Relaxed surfaces of Pt2PdAu2 (Pmmn)

Miller indices refer to the conventional cell with roughly a = 2.8 Å, b = 4.0 Å, c = 14.3 Å. A slab's termination, or an adsorbate's site, needn't be the most stable one. Unless it was free, the lattice is the bulk crystal's, which may come from another functional.

A (001) slab (8 Au, 4 Pd and 8 Pt atoms), relaxed in r2SCAN with the first 11 atoms held:
20
Lattice="2.8285 0 0 0 7.8396 0 0 0 28.7729" pbc="T T F"
Au 0.707 4.9 6.113
Au 2.121 2.831 7.381
Au 2.121 6.969 7.381
Pd 0.707 0.98 8.856
Pd 0.707 4.9 8.898
Pt 2.121 2.94 10.27
Pt 2.121 6.86 10.27
Pt 0.707 0.98 11.652
Pt 0.707 4.9 11.652
Pt 2.121 2.94 13.051
Pt 2.121 6.86 13.051
Pt 0.707 0.98 14.433
Pt 0.707 4.9 14.431
Pd 2.121 2.967 15.834
Pd 2.121 6.832 15.834
Au 0.707 0.98 17.24
Au 0.707 4.9 17.328
Au 2.121 3.037 18.862
Au 2.121 6.763 18.862
Au 0.707 0.98 20.123

A (001) slab with O added as an adsorbate (24 Au, 1 O, 12 Pd and 24 Pt atoms), relaxed in r2SCAN with the first 33 atoms held:
61
Lattice="2.8285 7.8396 0 -8.4856 0 0 0 0 28.7729" pbc="T T F"
Au -4.95 4.9 6.113
Au -2.121 4.9 6.113
Au 0.707 4.9 6.113
Au -6.364 2.831 7.381
Au -3.536 2.831 7.381
Au -0.707 2.831 7.381
Au -3.536 6.969 7.381
Au -0.707 6.969 7.381
Au 2.121 6.969 7.381
Pd -7.778 0.98 8.856
Pd -4.95 0.98 8.856
Pd -2.121 0.98 8.856
Pd -4.95 4.9 8.898
Pd -2.121 4.9 8.898
Pd 0.707 4.9 8.898
Pt -6.364 2.94 10.27
Pt -3.536 2.94 10.27
Pt -0.707 2.94 10.27
Pt -3.536 6.86 10.27
Pt -0.707 6.86 10.27
Pt 2.121 6.86 10.27
Pt -7.778 0.98 11.652
Pt -4.95 0.98 11.652
Pt -2.121 0.98 11.652
Pt -4.95 4.9 11.652
Pt -2.121 4.9 11.652
Pt 0.707 4.9 11.652
Pt -6.364 2.94 13.051
Pt -3.536 2.94 13.051
Pt -0.707 2.94 13.051
Pt -3.536 6.86 13.051
Pt -0.707 6.86 13.051
Pt 2.121 6.86 13.051
Pt -7.781 0.976 14.444
Pt -4.945 0.983 14.429
Pt -2.12 0.978 14.437
Pt -4.948 4.904 14.432
Pt -2.118 4.902 14.426
Pt 0.705 4.9 14.428
Pd -6.366 2.959 15.825
Pd -3.529 2.969 15.829
Pd -0.709 2.957 15.83
Pd -3.541 6.839 15.832
Pd -0.7 6.842 15.827
Pd 2.129 6.845 15.84
Au -4.959 1.004 17.234
Au -7.778 0.984 17.275
Au -2.097 0.958 17.256
Au -4.965 4.882 17.312
Au -2.121 4.904 17.321
Au 0.727 4.902 17.302
Au -3.524 3.025 18.835
Au -0.701 2.987 18.793
Au -3.566 6.807 18.773
Au -0.686 6.806 18.77
Au -6.391 3.196 19.068
Au 2.148 6.101 19.386
Au -4.967 1.038 20.082
Au -7.68 1.043 20.177
Au -2.236 1.014 20.164
O 2.117 7.596 20.87

A (001) slab with O added as an adsorbate (24 Au, 1 O, 12 Pd and 24 Pt atoms), relaxed in r2SCAN with the first 27 atoms held:
61
Lattice="2.8285 7.8396 0 -8.4856 0 0 0 0 28.7729" pbc="T T F"
Au -7.778 0.98 6.147
Au -4.95 0.98 6.147
Au -2.121 0.98 6.147
Au -6.364 3.044 7.412
Au -3.536 3.044 7.412
Au -0.707 3.044 7.412
Au -3.536 6.755 7.412
Au -0.707 6.755 7.412
Au 2.121 6.755 7.412
Au -7.778 0.98 9.019
Au -4.95 0.98 9.019
Au -2.121 0.98 9.019
Au -4.95 4.9 8.963
Au -2.121 4.9 8.963
Au 0.707 4.9 8.963
Pd -6.364 2.94 10.443
Pd -3.536 2.94 10.443
Pd -0.707 2.94 10.443
Pd -3.536 6.86 10.443
Pd -0.707 6.86 10.443
Pd 2.121 6.86 10.443
Pt -7.778 0.98 11.84
Pt -4.95 0.98 11.84
Pt -2.121 0.98 11.84
Pt -4.95 4.9 11.84
Pt -2.121 4.9 11.84
Pt 0.707 4.9 11.84
Pt -6.364 2.941 13.222
Pt -3.534 2.938 13.243
Pt -0.711 2.939 13.223
Pt -3.531 6.858 13.22
Pt -0.707 6.861 13.217
Pt 2.126 6.859 13.215
Pt -7.775 0.977 14.604
Pt -4.946 0.981 14.607
Pt -2.12 0.973 14.617
Pt -4.946 4.899 14.626
Pt -2.122 4.895 14.626
Pt 0.713 4.903 14.615
Pt -6.355 2.925 15.996
Pt -3.529 2.917 16.043
Pt -0.703 2.927 15.995
Pt -3.536 6.871 15.999
Pt -0.708 6.866 16.004
Pt 2.131 6.873 16.003
Pd -2.107 0.941 17.406
Pd -7.775 0.973 17.415
Pd -4.952 0.955 17.402
Pd -4.942 4.914 17.384
Pd -2.114 4.917 17.383
Pd 0.715 4.915 17.365
Au -6.37 2.866 18.838
Au -0.692 2.864 18.836
Au -3.527 2.786 18.868
Au -3.53 6.964 18.89
Au -0.703 6.976 18.908
Au 2.132 6.97 18.904
Au 0.712 4.945 20.174
Au -5.054 4.989 20.243
Au -2.006 4.994 20.237
O -3.526 3.691 20.85

A (001) slab with O added as an adsorbate (24 Au, 1 O, 12 Pd and 24 Pt atoms), relaxed in r2SCAN with the first 27 atoms held:
61
Lattice="2.8285 7.8396 0 -8.4856 0 0 0 0 28.7729" pbc="T T F"
Au -7.778 0.98 6.147
Au -4.95 0.98 6.147
Au -2.121 0.98 6.147
Au -6.364 3.044 7.412
Au -3.536 3.044 7.412
Au -0.707 3.044 7.412
Au -3.536 6.755 7.412
Au -0.707 6.755 7.412
Au 2.121 6.755 7.412
Au -7.778 0.98 9.019
Au -4.95 0.98 9.019
Au -2.121 0.98 9.019
Au -4.95 4.9 8.963
Au -2.121 4.9 8.963
Au 0.707 4.9 8.963
Pd -6.364 2.94 10.443
Pd -3.536 2.94 10.443
Pd -0.707 2.94 10.443
Pd -3.536 6.86 10.443
Pd -0.707 6.86 10.443
Pd 2.121 6.86 10.443
Pt -7.778 0.98 11.84
Pt -4.95 0.98 11.84
Pt -2.121 0.98 11.84
Pt -4.95 4.9 11.84
Pt -2.121 4.9 11.84
Pt 0.707 4.9 11.84
Pt -6.372 2.937 13.216
Pt -3.532 2.939 13.219
Pt -0.704 2.944 13.227
Pt -3.538 6.856 13.227
Pt -0.711 6.86 13.219
Pt 2.129 6.862 13.216
Pt -4.956 0.98 14.606
Pt -2.116 0.98 14.606
Pt -4.947 4.887 14.617
Pt -2.121 4.9 14.629
Pt 0.705 4.912 14.617
Pt -7.778 0.98 14.66
Pt -3.531 2.934 16.005
Pt -6.357 2.957 15.991
Pt -0.715 2.972 16.011
Pt -3.528 6.828 16.011
Pt 2.114 6.842 15.991
Pt -0.712 6.865 16.005
Pd -7.778 0.98 17.326
Pd -4.945 0.982 17.394
Pd -2.126 0.978 17.394
Pd -4.956 4.878 17.402
Pd -2.121 4.9 17.426
Pd 0.714 4.921 17.402
Au -3.533 2.829 18.897
Au -6.333 2.865 18.893
Au -0.747 2.866 18.905
Au -3.496 6.933 18.905
Au 2.09 6.935 18.893
Au -0.71 6.97 18.897
O -7.778 0.98 19.371
Au -4.943 4.89 20.202
Au -2.121 4.9 20.223
Au 0.7 4.909 20.202

A (001) slab (24 Au, 12 Pd and 24 Pt atoms), relaxed in r2SCAN with the first 33 atoms held:
60
Lattice="2.8285 7.8396 0 -8.4856 0 0 0 0 28.7729" pbc="T T F"
Au -4.95 4.9 6.113
Au -2.121 4.9 6.113
Au 0.707 4.9 6.113
Au -6.364 2.831 7.381
Au -3.536 2.831 7.381
Au -0.707 2.831 7.381
Au -3.536 6.969 7.381
Au -0.707 6.969 7.381
Au 2.121 6.969 7.381
Pd -7.778 0.98 8.856
Pd -4.95 0.98 8.856
Pd -2.121 0.98 8.856
Pd -4.95 4.9 8.898
Pd -2.121 4.9 8.898
Pd 0.707 4.9 8.898
Pt -6.364 2.94 10.27
Pt -3.536 2.94 10.27
Pt -0.707 2.94 10.27
Pt -3.536 6.86 10.27
Pt -0.707 6.86 10.27
Pt 2.121 6.86 10.27
Pt -7.778 0.98 11.652
Pt -4.95 0.98 11.652
Pt -2.121 0.98 11.652
Pt -4.95 4.9 11.652
Pt -2.121 4.9 11.652
Pt 0.707 4.9 11.652
Pt -6.364 2.94 13.051
Pt -3.536 2.94 13.051
Pt -0.707 2.94 13.051
Pt -3.536 6.86 13.051
Pt -0.707 6.86 13.051
Pt 2.121 6.86 13.051
Pt -7.778 0.977 14.429
Pt -4.949 0.977 14.428
Pt -2.121 0.978 14.429
Pt -4.949 4.898 14.427
Pt -2.12 4.898 14.426
Pt 0.708 4.898 14.426
Pd -6.361 2.965 15.832
Pd -3.533 2.964 15.832
Pd -0.705 2.963 15.832
Pd -3.533 6.826 15.834
Pd -0.706 6.826 15.835
Pd 2.123 6.829 15.834
Au -7.774 0.975 17.233
Au -4.945 0.973 17.233
Au -2.119 0.975 17.234
Au -4.945 4.895 17.333
Au -2.116 4.895 17.332
Au 0.713 4.896 17.332
Au -6.357 3.015 18.843
Au -3.527 3.018 18.848
Au -0.7 3.018 18.848
Au 2.127 6.771 18.844
Au -3.531 6.765 18.855
Au -0.701 6.764 18.856
Au -7.771 0.971 20.129
Au -4.942 0.973 20.127
Au -2.114 0.971 20.13

A (001) slab with O2H added as an adsorbate (24 Au, 1 H, 2 O, 12 Pd and 24 Pt atoms), relaxed in r2SCAN with the first 27 atoms held:
63
Lattice="2.8285 7.8396 0 -8.4856 0 0 0 0 28.7729" pbc="T T F"
Au -7.778 0.98 6.147
Au -4.95 0.98 6.147
Au -2.121 0.98 6.147
Au -6.364 3.044 7.412
Au -3.536 3.044 7.412
Au -0.707 3.044 7.412
Au -3.536 6.755 7.412
Au -0.707 6.755 7.412
Au 2.121 6.755 7.412
Au -7.778 0.98 9.019
Au -4.95 0.98 9.019
Au -2.121 0.98 9.019
Au -4.95 4.9 8.963
Au -2.121 4.9 8.963
Au 0.707 4.9 8.963
Pd -6.364 2.94 10.443
Pd -3.536 2.94 10.443
Pd -0.707 2.94 10.443
Pd -3.536 6.86 10.443
Pd -0.707 6.86 10.443
Pd 2.121 6.86 10.443
Pt -7.778 0.98 11.84
Pt -4.95 0.98 11.84
Pt -2.121 0.98 11.84
Pt -4.95 4.9 11.84
Pt -2.121 4.9 11.84
Pt 0.707 4.9 11.84
Pt -6.363 2.946 13.224
Pt -3.539 2.947 13.224
Pt -0.71 2.943 13.219
Pt -3.535 6.851 13.226
Pt -0.71 6.857 13.22
Pt 2.125 6.855 13.222
Pt -7.778 0.98 14.603
Pt -4.952 0.98 14.604
Pt -2.123 0.98 14.602
Pt -4.951 4.9 14.65
Pt -2.123 4.899 14.638
Pt 0.705 4.901 14.617
Pt -6.36 2.933 16.005
Pt -3.537 2.934 16.007
Pt -0.71 2.929 15.999
Pt -3.543 6.865 16.009
Pt -0.712 6.871 16
Pt 2.122 6.866 16.004
Pd -7.782 0.986 17.402
Pd -4.948 0.98 17.4
Pd -2.119 0.976 17.403
Pd -4.957 4.899 17.446
Pd -2.124 4.901 17.404
Pd 0.704 4.9 17.363
Au -6.367 2.83 18.87
Au -3.532 2.823 18.871
Au -0.708 2.827 18.876
Au -3.532 6.983 18.87
Au -0.703 6.978 18.879
Au 2.121 6.97 18.873
Au 0.702 4.898 20.14
Au -4.958 4.903 20.183
Au -2.089 4.903 20.164
O -4.544 4.906 22.23
O -3.118 5.033 22.411
H -3.042 5.954 22.702

A (001) slab with O2H added as an adsorbate (24 Au, 1 H, 2 O, 12 Pd and 24 Pt atoms), relaxed in r2SCAN with the first 33 atoms held:
63
Lattice="2.8285 7.8396 0 -8.4856 0 0 0 0 28.7729" pbc="T T F"
Au -4.95 4.9 6.113
Au -2.121 4.9 6.113
Au 0.707 4.9 6.113
Au -6.364 2.831 7.381
Au -3.536 2.831 7.381
Au -0.707 2.831 7.381
Au -3.536 6.969 7.381
Au -0.707 6.969 7.381
Au 2.121 6.969 7.381
Pd -7.778 0.98 8.856
Pd -4.95 0.98 8.856
Pd -2.121 0.98 8.856
Pd -4.95 4.9 8.898
Pd -2.121 4.9 8.898
Pd 0.707 4.9 8.898
Pt -6.364 2.94 10.27
Pt -3.536 2.94 10.27
Pt -0.707 2.94 10.27
Pt -3.536 6.86 10.27
Pt -0.707 6.86 10.27
Pt 2.121 6.86 10.27
Pt -7.778 0.98 11.652
Pt -4.95 0.98 11.652
Pt -2.121 0.98 11.652
Pt -4.95 4.9 11.652
Pt -2.121 4.9 11.652
Pt 0.707 4.9 11.652
Pt -6.364 2.94 13.051
Pt -3.536 2.94 13.051
Pt -0.707 2.94 13.051
Pt -3.536 6.86 13.051
Pt -0.707 6.86 13.051
Pt 2.121 6.86 13.051
Pt -7.778 0.98 14.443
Pt -4.949 0.98 14.422
Pt -2.12 0.982 14.443
Pt -4.951 4.902 14.426
Pt -2.119 4.898 14.426
Pt 0.707 4.899 14.426
Pd -6.366 2.967 15.827
Pd -3.533 2.968 15.827
Pd -0.706 2.956 15.837
Pd -3.539 6.83 15.828
Pd -0.702 6.834 15.827
Pd 2.123 6.844 15.834
Au -4.948 0.976 17.211
Au -7.772 0.983 17.273
Au -2.125 0.984 17.274
Au -4.948 4.896 17.328
Au -2.121 4.901 17.322
Au 0.709 4.9 17.32
Au -6.368 3.012 18.818
Au -3.525 3.017 18.824
Au -0.703 3.009 18.827
Au -3.541 6.781 18.826
Au -0.7 6.776 18.826
Au 2.121 6.816 18.799
Au -4.947 0.978 20.083
Au -7.69 1.014 20.231
Au -2.207 1.01 20.223
O -0.691 0.763 21.851
O 2.105 7.226 22.309
H -5.806 7.293 23.085

A (001) slab with O2H added as an adsorbate (24 Au, 1 H, 2 O, 12 Pd and 24 Pt atoms), relaxed in r2SCAN with the first 33 atoms held:
63
Lattice="2.8285 7.8396 0 -8.4856 0 0 0 0 28.7729" pbc="T T F"
Au -4.95 4.9 6.113
Au -2.121 4.9 6.113
Au 0.707 4.9 6.113
Au -6.364 2.831 7.381
Au -3.536 2.831 7.381
Au -0.707 2.831 7.381
Au -3.536 6.969 7.381
Au -0.707 6.969 7.381
Au 2.121 6.969 7.381
Pd -7.778 0.98 8.856
Pd -4.95 0.98 8.856
Pd -2.121 0.98 8.856
Pd -4.95 4.9 8.898
Pd -2.121 4.9 8.898
Pd 0.707 4.9 8.898
Pt -6.364 2.94 10.27
Pt -3.536 2.94 10.27
Pt -0.707 2.94 10.27
Pt -3.536 6.86 10.27
Pt -0.707 6.86 10.27
Pt 2.121 6.86 10.27
Pt -7.778 0.98 11.652
Pt -4.95 0.98 11.652
Pt -2.121 0.98 11.652
Pt -4.95 4.9 11.652
Pt -2.121 4.9 11.652
Pt 0.707 4.9 11.652
Pt -6.364 2.94 13.051
Pt -3.536 2.94 13.051
Pt -0.707 2.94 13.051
Pt -3.536 6.86 13.051
Pt -0.707 6.86 13.051
Pt 2.121 6.86 13.051
Pt -4.951 0.982 14.427
Pt -2.121 0.978 14.442
Pt -4.951 4.899 14.423
Pt -2.121 4.899 14.422
Pt 0.707 4.901 14.424
Pt -7.78 0.98 14.457
Pd -6.369 2.958 15.829
Pd -3.533 2.959 15.825
Pd -0.707 2.952 15.829
Pd -3.54 6.842 15.826
Pd -0.707 6.841 15.826
Pd 2.123 6.845 15.833
Au -4.948 0.98 17.229
Au -7.774 0.98 17.3
Au -2.124 0.979 17.268
Au -4.951 4.898 17.302
Au -2.127 4.902 17.301
Au 0.7 4.898 17.3
Au -6.362 3.039 18.818
Au -0.72 3.039 18.817
Au -3.54 3.056 18.845
Au -0.715 6.74 18.848
Au -3.537 6.761 18.82
Au 2.106 6.753 18.818
Au -7.767 0.973 20.126
Au -4.946 0.982 20.084
Au -2.17 0.979 20.113
O 0.303 1.018 22.175
O -1.119 0.873 22.374
H 1.651 7.792 22.673
